Relaxed structures: I41/amd WB(001) on Fm-3m TaC(100)

1 cell of WB(001) on 1 of TaC(100), with [100] along [011]; the film is strained by +0.9% and +0.9% in the plane and −0.5% along its normal. The learned potential PET-MAD placed the film on the substrate, for up to three pairs of terminations. DFT then relaxed up to 6 Å on each side of the interface, with the rest of the substrate held and the rest of the film rigid, and the same atoms of each slab alone.

The interface (6 B, 6 C, 6 Ta and 6 W atoms), relaxed in r2SCAN+rVV10:
24
Lattice="3.1504 0 0 0 3.1504 0 0 0 38.4" pbc="T T F"
C 0.004 0.003 7.026
Ta 1.579 1.579 7.248
C 1.576 1.576 9.306
Ta 0 0 9.385
C 0 0 11.557
Ta 1.575 1.575 11.557
Ta 0 0 13.796
C 1.575 1.575 13.757
C 0 0 16.019
Ta 1.575 1.575 15.957
Ta 0 0 18.188
C 1.575 1.575 18.266
B 0 0 20.429
W 1.575 1.575 20.445
W 0 0 22.538
B 1.575 1.575 23.199
B 0 1.575 24.243
W 1.575 0 24.95
W 0 1.575 26.704
B 1.575 0.001 27.392
B 1.574 1.577 28.479
W 0.001 0.001 29.104
W 1.572 1.575 30.913
B 3.148 0.001 31.396

The strained slab of I41/amd WB(001) alone (6 B and 6 W atoms), relaxed in r2SCAN+rVV10:
12
Lattice="3.1504 0 0 0 3.1504 0 0 0 25.6" pbc="T T F"
B 0.002 3.147 7.248
W 1.577 1.571 7.696
W 0.002 3.147 9.521
B 1.577 1.571 10.162
B 0.002 1.571 11.235
W 1.578 3.147 11.911
W 0.002 1.571 13.679
B 1.577 3.148 14.366
B 1.576 1.573 15.453
W 0.003 3.148 16.079
W 1.575 1.571 17.888
B 0 3.148 18.371
